Relaxed point defects in P2Te4O13 (P21/c)

Each is one defect in a periodic cell, named by the atoms that it adds and removes. Nearby atoms may have rearranged, and its site needn't be the most stable one. Unless it was free, the lattice is the bulk crystal's, which may come from another functional.

F in place of one O atom (FO103P16Te32, charge +1), loosely relaxed in HSE06:
152
Lattice="0 -9.2901 0 -11.1981 0 0.0273 -0.9979 0 -19.9628" pbc="T T T"
O -2.186 -5.219 -19.915
O -2.189 -0.562 -19.921
O -4.097 -6.729 -19.519
O -4.078 -2.088 -19.506
P -3.101 -5.793 -18.81
Te -10.733 -5.698 -18.764
P -3.086 -1.14 -18.804
Te -10.743 -1.067 -18.711
Te -5.63 -7.87 -18.486
O -6.634 -6.25 -18.471
O -8.972 -5.057 -18.539
Te -5.609 -3.222 -18.485
O -6.611 -1.598 -18.48
O -8.974 -0.444 -18.509
O -3.787 -4.682 -18.044
O -3.787 -0.028 -18.046
O -2.185 -6.631 -17.905
O -2.157 -1.952 -17.897
O -11.414 -4.55 -17.371
O -11.387 -9.17 -17.311
O -10.053 -7.044 -17.292
O -10.117 -2.395 -17.247
O -6.919 -8.585 -17.113
O -6.942 -3.908 -17.128
Te -7.849 -5.527 -16.996
Te -7.817 -0.922 -16.985
O -4.721 -7.221 -16.926
O -4.716 -2.578 -16.918
P -10.485 -8.231 -16.409
P -10.574 -3.609 -16.396
Te -3.031 -7.786 -16.229
Te -3.026 -3.137 -16.192
O -9.272 -9.001 -15.93
O -9.339 -4.37 -15.943
O -2.94 -6.141 -15.298
O -11.484 -3.21 -15.285
O -2.968 -1.481 -15.281
O -11.323 -7.768 -15.245
O -4.144 -8.443 -14.681
O -4.132 -3.827 -14.675
O -6.767 -5.534 -14.595
O -6.787 -0.926 -14.611
O -8.907 -6.697 -14.034
O -8.971 -2.039 -13.965
Te -4.05 -5.489 -13.791
Te -4.104 -0.802 -13.798
P -7.664 -5.92 -13.484
P -7.718 -1.297 -13.51
Te -10.305 -7.775 -13.171
O -2.367 -4.938 -13.04
Te -10.443 -3.215 -12.966
O -2.402 -0.306 -12.997
O -11.334 -6.277 -12.848
O -11.415 -1.632 -12.786
O -8.179 -0.066 -12.686
O -8.202 -4.75 -12.648
O -6.887 -6.894 -12.523
O -6.901 -2.236 -12.52
O -4.948 -8.95 -12.056
O -4.902 -4.309 -12.046
O -3.286 -7.053 -11.859
O -3.249 -2.42 -11.884
O -9.337 -7.413 -11.453
Te -1.462 -5.567 -11.484
O -11.684 -3.941 -11.467
Te -1.621 -1.105 -11.46
F -0.579 -8.687 -11.404
O -9.34 -2.764 -11.387
P -4.014 -8.161 -11.135
Te -7.599 -8.067 -11.147
P -3.989 -3.529 -11.116
Te -7.582 -3.391 -11.137
O -3.053 -9.163 -10.439
O -2.982 -4.466 -10.426
O -4.899 -7.593 -9.998
O -4.873 -2.912 -10.021
O -7.359 -6.421 -9.919
O -7.341 -1.76 -9.921
O -9.206 -4.84 -9.508
O -9.191 -0.181 -9.512
P -8.237 -5.806 -8.794
P -8.227 -1.149 -8.794
Te -4.685 -5.914 -8.744
Te -4.684 -1.232 -8.722
O -2.916 -6.538 -8.533
O -2.917 -1.873 -8.529
Te -10.777 -8.39 -8.409
O -0.552 -5.384 -8.443
Te -10.772 -3.746 -8.428
O -0.545 -0.742 -8.419
O -8.956 -6.895 -8.031
O -8.943 -2.246 -8.043
O -7.277 -5.002 -7.918
O -7.268 -0.349 -7.915
O -5.373 -7.083 -7.387
O -5.366 -2.436 -7.391
O -4.068 -9.224 -7.266
O -4.071 -4.586 -7.286
O -0.895 -7.701 -7.098
O -0.903 -3.072 -7.107
Te -1.8 -6.074 -6.964
Te -1.797 -1.444 -6.95
O -9.827 -9.019 -6.883
O -9.831 -4.37 -6.89
P -4.531 -8.012 -6.406
P -4.529 -3.38 -6.419
Te -8.138 -8.431 -6.165
Te -8.139 -3.794 -6.171
O -3.295 -7.257 -5.954
O -3.293 -2.627 -5.958
O -5.445 -8.412 -5.304
O -8.056 -5.445 -5.263
O -5.442 -3.78 -5.314
O -8.044 -0.795 -5.263
O -9.236 -7.767 -4.656
O -0.679 -6.07 -4.663
O -9.233 -3.117 -4.663
O -0.676 -1.435 -4.655
O -2.822 -4.914 -4.001
O -2.82 -0.274 -4.002
Te -9.15 -1.462 -3.753
Te -9.154 -6.111 -3.746
P -1.584 -5.669 -3.55
P -1.582 -1.026 -3.546
Te -4.309 -8.386 -2.982
O -7.464 -6.686 -3.032
Te -4.312 -3.742 -2.985
O -7.463 -2.041 -3.032
O -5.203 -5.371 -2.834
O -5.204 -0.724 -2.833
O -2.04 -6.88 -2.691
O -2.04 -2.233 -2.682
O -0.739 -4.732 -2.579
O -0.736 -0.085 -2.58
O -10.022 -7.304 -2.012
O -10.023 -2.656 -2.029
O -8.374 -9.219 -1.886
O -8.371 -4.569 -1.892
O -5.55 -7.688 -1.501
Te -6.532 -6.055 -1.487
O -5.552 -3.042 -1.501
Te -6.532 -1.408 -1.487
O -3.179 -8.823 -1.423
O -3.182 -4.177 -1.422
Te -1.412 -8.188 -1.226
Te -1.415 -3.545 -1.225
P -9.074 -8.116 -1.125
P -9.074 -3.462 -1.141
O -8.093 -7.157 -0.422
O -8.102 -2.507 -0.423
O -9.959 -8.705 0.006
O -9.971 -4.057 -0.018

F in place of one O atom (FO103P16Te32, atomic moments summing to 0.7 μB), loosely relaxed in HSE06:
152
Lattice="0 -9.2901 0 -11.1981 0 0.0273 -0.9979 0 -19.9628" pbc="T T T"
O -2.21 -5.223 -19.922
O -2.204 -0.578 -19.911
O -4.094 -6.76 -19.503
O -4.085 -2.115 -19.498
P -3.103 -5.811 -18.8
P -3.095 -1.169 -18.789
Te -10.75 -5.721 -18.74
Te -10.753 -1.079 -18.721
O -8.984 -5.088 -18.526
O -8.988 -0.452 -18.512
Te -5.635 -7.878 -18.445
O -6.622 -6.246 -18.429
Te -5.633 -3.219 -18.448
O -6.619 -1.59 -18.43
O -3.803 -4.708 -18.037
O -3.802 -0.063 -18.032
O -2.162 -6.633 -17.916
O -2.162 -1.982 -17.892
O -11.429 -9.19 -17.354
O -11.434 -4.554 -17.371
O -10.107 -7.051 -17.281
O -10.131 -2.403 -17.258
O -6.966 -8.563 -17.095
O -6.972 -3.911 -17.105
Te -7.868 -5.538 -16.971
O -4.71 -7.258 -16.891
O -4.717 -2.594 -16.89
Te -7.866 -0.898 -16.95
P -10.574 -8.242 -16.405
P -10.597 -3.609 -16.398
Te -3.009 -7.836 -16.192
Te -3.041 -3.191 -16.154
O -9.346 -9.002 -15.933
O -9.363 -4.366 -15.936
O -11.468 -7.804 -15.295
O -2.927 -6.174 -15.294
O -11.512 -3.199 -15.298
O -2.94 -1.566 -15.208
O -4.187 -3.909 -14.688
O -4.063 -8.474 -14.644
O -6.71 -5.53 -14.623
O -6.791 -0.867 -14.623
O -8.856 -6.669 -14.004
O -8.933 -2.001 -13.956
Te -4.058 -5.561 -13.792
Te -4.069 -0.848 -13.722
P -7.619 -5.901 -13.509
P -7.69 -1.253 -13.502
O -2.392 -4.937 -13.067
Te -10.351 -7.65 -13.001
Te -10.411 -3.161 -12.955
O -11.201 -5.998 -12.876
O -2.389 -0.324 -12.927
O -8.117 -4.705 -12.677
O -11.284 -1.518 -12.722
O -8.136 -0.038 -12.65
O -6.8 -6.854 -12.542
O -6.851 -2.203 -12.534
O -4.959 -8.93 -12.028
O -5.026 -4.437 -11.989
O -3.499 -2.447 -12.013
O -3.233 -7.093 -11.809
F -11.629 -8.04 -11.462
Te -1.436 -5.477 -11.511
O -11.709 -3.814 -11.491
O -9.231 -7.329 -11.416
O -9.292 -2.777 -11.383
Te -1.523 -1.118 -11.404
Te -7.495 -8.022 -11.18
P -4.091 -3.55 -11.171
Te -7.524 -3.386 -11.171
P -4.001 -8.175 -11.094
O -3.009 -4.416 -10.489
O -3.132 -9.214 -10.349
O -4.919 -7.558 -9.999
O -4.931 -2.95 -10.015
O -7.297 -6.365 -9.915
O -7.331 -1.728 -9.932
O -9.214 -4.859 -9.504
O -9.236 -0.22 -9.517
Te -4.689 -5.899 -8.759
P -8.223 -5.807 -8.802
Te -4.663 -1.251 -8.772
P -8.239 -1.158 -8.811
O -2.917 -6.519 -8.557
O -0.55 -5.389 -8.461
O -2.916 -1.923 -8.531
Te -10.78 -8.418 -8.443
Te -10.762 -3.757 -8.433
O -0.548 -0.769 -8.429
O -8.92 -6.929 -8.066
O -8.923 -2.276 -8.057
O -7.295 -4.99 -7.897
O -7.31 -0.334 -7.917
O -5.37 -7.076 -7.4
O -5.356 -2.428 -7.395
O -4.049 -9.217 -7.307
O -4.067 -4.586 -7.277
O -0.909 -7.717 -7.127
O -0.901 -3.088 -7.105
Te -1.801 -6.086 -6.988
Te -1.804 -1.464 -6.961
O -9.843 -9.022 -6.895
O -9.833 -4.383 -6.891
P -4.521 -8.02 -6.437
P -4.53 -3.373 -6.425
Te -8.142 -8.452 -6.194
Te -8.135 -3.807 -6.181
O -3.293 -7.256 -5.972
O -3.293 -2.627 -5.949
O -5.428 -8.432 -5.332
O -8.053 -5.459 -5.274
O -5.442 -3.773 -5.315
O -8.058 -0.815 -5.285
O -9.242 -7.783 -4.669
O -9.242 -3.136 -4.665
O -0.67 -6.088 -4.649
O -0.668 -1.443 -4.647
O -2.816 -4.93 -4.006
O -2.81 -0.279 -4.007
Te -9.158 -6.13 -3.765
Te -9.156 -1.48 -3.767
P -1.581 -5.684 -3.544
P -1.58 -1.037 -3.542
Te -4.309 -8.403 -2.994
O -7.464 -6.701 -3.046
Te -4.312 -3.758 -2.998
O -7.462 -2.05 -3.049
O -5.205 -5.385 -2.85
O -5.202 -0.74 -2.849
O -2.044 -6.891 -2.682
O -2.048 -2.244 -2.685
O -0.742 -4.741 -2.572
O -0.739 -0.099 -2.567
O -10.016 -7.314 -2.025
O -10.014 -2.665 -2.03
O -8.378 -9.238 -1.892
O -8.378 -4.592 -1.897
O -5.551 -7.702 -1.518
Te -6.537 -6.072 -1.5
O -5.555 -3.058 -1.52
Te -6.538 -1.426 -1.499
O -3.188 -8.841 -1.428
O -3.192 -4.193 -1.429
Te -1.426 -8.207 -1.213
Te -1.429 -3.562 -1.215
P -9.075 -8.13 -1.136
P -9.073 -3.482 -1.143
O -8.084 -7.179 -0.435
O -8.084 -2.534 -0.438
O -9.968 -8.71 -0.009
O -9.969 -4.063 -0.017

F in place of one O atom (FO103P16Te32, charge -1), loosely relaxed in HSE06:
152
Lattice="0 -9.2901 0 -11.1981 0 0.0273 -0.9979 0 -19.9628" pbc="T T T"
O -2.208 -5.219 -19.913
O -2.202 -0.569 -19.878
O -4.088 -6.76 -19.495
O -4.074 -2.124 -19.479
P -3.093 -5.816 -18.783
Te -10.748 -5.747 -18.779
P -3.096 -1.17 -18.759
Te -10.741 -1.105 -18.776
O -8.985 -5.12 -18.537
O -8.982 -0.471 -18.533
Te -5.639 -7.877 -18.446
O -6.629 -6.251 -18.436
Te -5.615 -3.237 -18.428
O -6.608 -1.607 -18.419
O -3.799 -4.711 -18.026
O -3.823 -0.073 -18.015
O -2.153 -6.636 -17.911
O -2.164 -1.98 -17.863
O -11.438 -9.215 -17.421
O -11.442 -4.573 -17.427
O -10.154 -7.058 -17.278
O -10.156 -2.415 -17.288
O -6.984 -8.575 -17.109
O -6.975 -3.929 -17.104
Te -7.876 -5.553 -16.958
Te -7.864 -0.919 -16.957
O -4.739 -7.249 -16.887
O -4.717 -2.604 -16.864
P -10.609 -8.28 -16.444
P -10.614 -3.635 -16.446
Te -3.065 -7.828 -16.127
Te -3.042 -3.185 -16.103
O -9.38 -9.027 -15.962
O -9.372 -4.379 -15.989
O -11.537 -7.905 -15.334
O -2.99 -6.162 -15.255
O -11.532 -3.269 -15.337
O -2.935 -1.56 -15.155
O -6.755 -0.902 -14.661
O -4.144 -8.501 -14.641
O -6.727 -5.523 -14.621
O -4.18 -3.881 -14.639
O -8.965 -6.554 -14.063
O -8.858 -2.141 -14.044
Te -4.095 -5.518 -13.705
P -7.698 -5.915 -13.555
P -7.673 -1.332 -13.568
Te -4.006 -0.835 -13.623
Te -10.454 -7.994 -13.132
O -2.386 -5.001 -13.013
Te -10.378 -3.36 -13.008
O -11.309 -1.752 -13.006
O -2.328 -0.071 -13.017
O -11.521 -6.506 -12.84
O -8.1 -4.709 -12.66
O -8.191 -0.138 -12.72
O -6.938 -6.924 -12.593
O -6.813 -2.223 -12.557
O -3.191 -2.376 -12.061
O -5.029 -8.873 -12.004
O -4.867 -4.298 -12.035
O -3.31 -7.076 -11.67
Te -1.015 -0.573 -11.702
O -11.55 -4.067 -11.557
O -9.424 -7.534 -11.487
O -9.287 -2.794 -11.453
Te -1.477 -5.615 -11.443
Te -7.633 -8.086 -11.225
Te -7.508 -3.384 -11.189
P -3.892 -3.413 -11.224
P -4.116 -8.164 -10.992
O -2.917 -4.333 -10.465
F -0.957 -8.089 -10.417
O -3.314 -9.252 -10.262
O -4.794 -2.751 -10.148
O -7.445 -6.388 -10.032
O -5.039 -7.521 -9.92
O -7.351 -1.733 -9.95
O -9.282 -0.249 -9.562
O -9.265 -4.864 -9.48
Te -4.592 -1.143 -8.853
P -8.229 -5.805 -8.833
P -8.274 -1.156 -8.842
Te -4.733 -5.84 -8.707
O -2.956 -6.469 -8.524
O -2.887 -1.879 -8.506
Te -10.817 -8.365 -8.387
O -0.553 -5.389 -8.43
Te -10.774 -3.749 -8.439
O -0.528 -0.735 -8.367
O -8.939 -2.278 -8.071
O -8.85 -6.901 -8.007
O -7.232 -4.97 -8.018
O -7.366 -0.312 -7.942
O -5.311 -2.392 -7.44
O -3.982 -9.124 -7.305
O -5.378 -7.023 -7.331
O -4.084 -4.564 -7.239
O -0.967 -7.697 -7.093
O -0.894 -3.073 -7.092
Te -1.824 -6.04 -6.967
Te -1.798 -1.443 -6.951
O -9.835 -9.011 -6.854
O -9.822 -4.371 -6.897
P -4.49 -7.978 -6.409
P -4.548 -3.307 -6.432
Te -8.118 -8.451 -6.238
Te -8.12 -3.782 -6.213
O -3.293 -7.177 -5.918
O -3.293 -2.608 -5.928
O -5.373 -8.436 -5.298
O -8.02 -5.438 -5.305
O -5.468 -3.699 -5.316
O -8.017 -0.812 -5.294
O -9.207 -7.769 -4.682
O -9.201 -3.12 -4.689
O -0.64 -6.078 -4.62
O -0.608 -1.439 -4.591
O -2.785 -4.918 -3.988
O -2.763 -0.267 -3.993
Te -9.127 -6.119 -3.797
Te -9.122 -1.456 -3.795
P -1.554 -5.675 -3.519
P -1.539 -1.028 -3.509
O -7.436 -6.685 -3.063
O -7.44 -2.044 -3.056
Te -4.277 -8.392 -3.006
Te -4.286 -3.74 -3.011
O -5.186 -5.365 -2.858
O -5.175 -0.729 -2.848
O -2.023 -6.877 -2.655
O -2.033 -2.227 -2.655
O -0.722 -4.727 -2.547
O -0.715 -0.087 -2.524
O -9.989 -7.294 -2.045
O -9.994 -2.659 -2.045
O -8.346 -9.223 -1.926
O -8.343 -4.58 -1.913
O -5.532 -7.693 -1.532
Te -6.515 -6.063 -1.514
O -5.533 -3.048 -1.525
Te -6.515 -1.421 -1.511
O -3.176 -8.838 -1.416
O -3.182 -4.183 -1.424
Te -1.42 -8.199 -1.176
P -9.053 -8.123 -1.167
Te -1.42 -3.555 -1.19
P -9.056 -3.479 -1.163
O -8.064 -7.182 -0.45
O -8.074 -2.53 -0.444
O -9.95 -8.723 -0.052
O -9.953 -4.08 -0.046

F in place of one O atom (FO103P16Te32, charge -2, atomic moments summing to 0.7 μB), loosely relaxed in HSE06:
152
Lattice="0 -9.2901 0 -11.1981 0 0.0273 -0.9979 0 -19.9628" pbc="T T T"
O -2.198 -5.228 -19.949
O -2.218 -0.558 -19.874
O -4.055 -6.798 -19.536
O -4.08 -2.132 -19.501
Te -10.765 -5.77 -18.786
P -3.072 -5.842 -18.811
P -3.106 -1.186 -18.764
Te -10.746 -1.108 -18.787
Te -5.644 -7.892 -18.467
O -6.644 -6.271 -18.469
O -8.998 -5.135 -18.547
Te -5.628 -3.251 -18.452
O -8.991 -0.475 -18.546
O -6.61 -1.62 -18.427
O -3.798 -4.741 -18.075
O -2.112 -6.643 -17.954
O -3.843 -0.106 -18.006
O -2.165 -2.01 -17.894
O -11.448 -9.224 -17.439
O -11.446 -4.59 -17.439
O -10.152 -7.073 -17.307
O -10.175 -2.422 -17.303
O -6.987 -8.581 -17.128
O -6.989 -3.942 -17.133
Te -7.885 -5.564 -16.975
O -4.729 -7.221 -16.948
O -4.726 -2.653 -16.884
Te -7.876 -0.918 -16.949
P -10.628 -8.282 -16.455
P -10.622 -3.645 -16.46
Te -3.127 -7.887 -16.089
Te -3.048 -3.236 -16.123
O -9.392 -9.03 -15.982
O -9.37 -4.38 -16.013
O -11.558 -7.893 -15.365
O -11.543 -3.294 -15.354
O -3.03 -6.223 -15.215
O -2.935 -1.602 -15.229
O -4.339 -8.59 -14.79
O -6.843 -0.897 -14.729
O -6.676 -5.504 -14.634
O -4.162 -3.903 -14.634
O -8.92 -6.535 -14.102
O -8.919 -2.109 -14.031
Te -4.107 -5.525 -13.673
Te -3.936 -0.846 -13.652
P -7.673 -5.897 -13.586
P -7.714 -1.313 -13.593
O -2.377 -0.013 -13.179
Te -10.489 -8.054 -13.055
O -2.395 -5.019 -12.981
Te -10.415 -3.373 -12.982
O -11.409 -1.816 -13.008
O -11.539 -6.538 -12.79
O -8.07 -4.68 -12.693
O -8.18 -0.106 -12.732
O -6.902 -6.886 -12.602
O -6.831 -2.201 -12.601
O -5.081 -8.853 -11.958
O -4.897 -4.27 -12.025
O -3.161 -2.403 -12.03
O -3.289 -7.109 -11.653
O -9.394 -7.493 -11.49
O -11.545 -4.103 -11.513
O -9.293 -2.8 -11.451
Te -0.809 -0.609 -11.533
Te -1.488 -5.653 -11.412
Te -7.602 -8.05 -11.25
Te -7.501 -3.368 -11.23
P -3.901 -3.407 -11.207
P -4.136 -8.165 -10.976
O -2.985 -4.372 -10.424
F -0.906 -8.059 -10.316
O -3.373 -9.251 -10.196
O -4.805 -2.724 -10.138
O -7.434 -6.346 -10.03
O -7.351 -1.705 -9.968
O -5.036 -7.462 -9.911
O -9.29 -4.873 -9.466
O -9.257 -0.217 -9.513
P -8.23 -5.791 -8.829
P -8.251 -1.15 -8.835
Te -4.591 -1.128 -8.848
Te -4.7 -5.816 -8.707
O -2.94 -6.473 -8.51
O -2.89 -1.87 -8.488
Te -10.791 -8.359 -8.353
O -0.555 -5.375 -8.421
Te -10.777 -3.741 -8.439
O -0.51 -0.723 -8.332
O -8.913 -2.284 -8.075
O -8.813 -6.9 -7.994
O -7.256 -4.933 -8.006
O -7.34 -0.327 -7.915
O -5.305 -2.408 -7.403
O -3.977 -9.1 -7.29
O -5.366 -6.992 -7.321
O -4.045 -4.558 -7.21
O -0.957 -7.68 -7.065
O -0.897 -3.056 -7.087
Te -1.819 -6.026 -6.953
O -9.82 -4.355 -6.892
Te -1.802 -1.424 -6.94
O -9.804 -9.014 -6.817
P -4.484 -7.952 -6.403
P -4.527 -3.306 -6.408
Te -8.085 -8.452 -6.222
Te -8.113 -3.774 -6.228
O -3.29 -7.159 -5.893
O -3.279 -2.597 -5.893
O -5.367 -8.412 -5.289
O -8.01 -5.426 -5.309
O -5.427 -3.719 -5.277
O -7.975 -0.805 -5.267
O -9.191 -7.757 -4.674
O -9.2 -3.108 -4.694
O -0.634 -6.078 -4.607
O -0.608 -1.433 -4.58
O -2.78 -4.91 -3.993
O -2.764 -0.259 -3.992
Te -9.118 -6.104 -3.803
Te -9.114 -1.451 -3.799
P -1.551 -5.667 -3.513
P -1.54 -1.021 -3.5
O -7.426 -6.676 -3.065
Te -4.278 -8.39 -3.012
Te -4.28 -3.738 -3.025
O -7.437 -2.052 -3.049
O -5.177 -5.363 -2.858
O -5.179 -0.723 -2.852
O -2.029 -6.862 -2.646
O -0.72 -4.71 -2.552
O -2.037 -2.217 -2.648
O -0.723 -0.075 -2.517
O -9.979 -7.283 -2.054
O -9.987 -2.649 -2.046
O -8.345 -9.222 -1.933
O -8.347 -4.581 -1.915
O -5.529 -7.684 -1.532
Te -6.513 -6.056 -1.514
O -5.53 -3.044 -1.528
Te -6.516 -1.422 -1.508
O -3.18 -8.842 -1.423
O -3.18 -4.188 -1.43
Te -1.432 -8.191 -1.161
P -9.052 -8.12 -1.176
Te -1.424 -3.557 -1.181
P -9.057 -3.479 -1.163
O -8.057 -7.188 -0.456
O -8.066 -2.539 -0.443
O -9.957 -8.718 -0.069
O -9.959 -4.075 -0.052

F in place of one O atom (FO103P16Te32, charge -3), loosely relaxed in HSE06:
152
Lattice="0 -9.2901 0 -11.1981 0 0.0273 -0.9979 0 -19.9628" pbc="T T T"
O -2.212 -0.566 -19.858
O -3.867 -6.877 -19.55
O -4.052 -2.178 -19.504
P -2.919 -5.858 -18.859
P -3.094 -1.219 -18.752
Te -10.723 -1.12 -18.772
Te -10.8 -5.791 -18.746
O -6.595 -6.241 -18.461
O -9 -5.159 -18.53
Te -5.62 -3.268 -18.465
O -8.964 -0.483 -18.544
Te -5.565 -7.869 -18.405
O -6.571 -1.627 -18.435
O -1.84 -6.577 -18.079
O -3.684 -4.789 -18.121
O -3.853 -0.171 -17.99
O -2.147 -2.049 -17.891
O -11.431 -9.242 -17.43
O -11.423 -4.573 -17.413
O -10.158 -7.08 -17.301
O -10.14 -2.412 -17.283
O -7.002 -3.915 -17.154
O -6.976 -8.562 -17.14
O -4.618 -7.174 -16.967
Te -7.865 -5.559 -16.998
Te -7.856 -0.901 -16.955
O -4.702 -2.747 -16.884
P -10.626 -8.292 -16.44
P -10.592 -3.636 -16.438
Te -3.032 -3.335 -16.13
O -9.373 -9.03 -15.987
O -9.345 -4.37 -15.991
Te -3.133 -8.056 -15.855
O -11.557 -7.913 -15.358
O -11.528 -3.279 -15.345
O -4.751 -8.911 -15.208
O -2.948 -1.703 -15.224
O -3.117 -6.344 -15.079
O -6.855 -0.943 -14.663
O -6.602 -5.48 -14.567
O -4.153 -3.966 -14.635
O -8.87 -6.522 -14.112
O -8.968 -2.08 -13.971
O -2.695 -8.826 -13.923
Te -4.081 -0.8 -13.847
P -7.65 -5.881 -13.569
Te -4.144 -5.534 -13.591
P -7.749 -1.311 -13.531
O -11.476 -1.822 -12.994
Te -10.53 -8.126 -12.937
O -2.418 -5.015 -12.913
Te -10.459 -3.358 -12.933
O -11.543 -6.558 -12.701
O -8.067 -4.668 -12.669
O -8.186 -0.086 -12.686
O -6.893 -6.866 -12.556
O -6.865 -2.196 -12.544
O -5.029 -8.825 -12.046
O -4.937 -4.211 -12.004
O -3.147 -2.395 -11.969
O -3.183 -7.186 -11.665
O -11.562 -4.109 -11.458
Te -0.834 -0.569 -11.504
O -9.384 -7.457 -11.436
Te -1.487 -5.676 -11.371
O -9.315 -2.8 -11.41
Te -7.602 -8.02 -11.209
Te -7.53 -3.383 -11.197
P -3.922 -3.375 -11.169
P -4.119 -8.172 -11.008
O -3.09 -4.392 -10.347
O -3.438 -9.264 -10.168
F -0.947 -8.012 -10.242
O -4.847 -2.678 -10.115
O -5.03 -7.393 -10.013
O -7.431 -6.325 -9.988
O -7.361 -1.699 -9.93
O -9.306 -4.862 -9.452
O -9.247 -0.194 -9.472
P -8.249 -5.772 -8.8
P -8.251 -1.137 -8.8
Te -4.629 -1.107 -8.836
Te -4.686 -5.771 -8.742
O -2.945 -6.463 -8.514
O -2.923 -1.85 -8.468
Te -10.798 -8.364 -8.352
O -0.562 -5.358 -8.411
Te -10.794 -3.719 -8.425
O -0.517 -0.728 -8.286
O -8.833 -6.883 -7.973
O -7.29 -4.902 -7.972
O -8.924 -2.266 -8.04
O -7.338 -0.319 -7.876
O -5.363 -6.983 -7.371
O -5.332 -2.406 -7.385
O -3.981 -9.085 -7.27
O -4.04 -4.539 -7.226
O -0.974 -7.676 -7.067
O -0.932 -3.057 -7.079
Te -1.828 -6.021 -6.948
O -9.842 -4.333 -6.875
Te -1.826 -1.42 -6.918
O -9.82 -9.001 -6.797
P -4.505 -7.92 -6.416
P -4.546 -3.306 -6.404
Te -8.104 -8.439 -6.203
Te -8.126 -3.764 -6.215
O -3.314 -7.122 -5.9
O -3.308 -2.59 -5.876
O -5.398 -8.363 -5.301
O -8.032 -5.422 -5.302
O -5.438 -3.752 -5.28
O -7.983 -0.789 -5.246
O -9.209 -3.105 -4.671
O -9.201 -7.75 -4.646
O -0.644 -6.088 -4.618
O -0.607 -1.413 -4.594
O -2.784 -4.91 -4.012
O -2.754 -0.227 -4.015
Te -9.117 -6.096 -3.777
Te -9.115 -1.45 -3.772
P -1.55 -5.655 -3.52
P -1.54 -0.998 -3.512
O -7.417 -6.656 -3.06
Te -4.264 -8.372 -3.013
Te -4.272 -3.738 -3.032
O -7.428 -2.053 -3.044
O -5.173 -0.704 -2.867
O -5.171 -5.358 -2.849
O -2.055 -2.198 -2.679
O -2.02 -6.828 -2.624
O -0.71 -4.662 -2.607
O -0.726 -0.07 -2.519
O -9.944 -7.271 -2.029
O -9.963 -2.636 -2.03
O -8.335 -9.229 -1.946
O -8.354 -4.586 -1.871
O -5.506 -7.677 -1.538
Te -6.504 -6.061 -1.496
O -3.164 -4.183 -1.451
O -5.505 -3.026 -1.52
Te -6.498 -1.411 -1.51
O -3.169 -8.841 -1.432
P -9.018 -8.125 -1.167
Te -1.409 -3.535 -1.204
Te -1.427 -8.185 -1.134
P -9.05 -3.468 -1.127
O -7.99 -7.223 -0.462
O -8.04 -2.524 -0.436
O -9.914 -8.723 -0.054
O -1.143 -5.207 -0.089
O -9.952 -4.021 -0.007
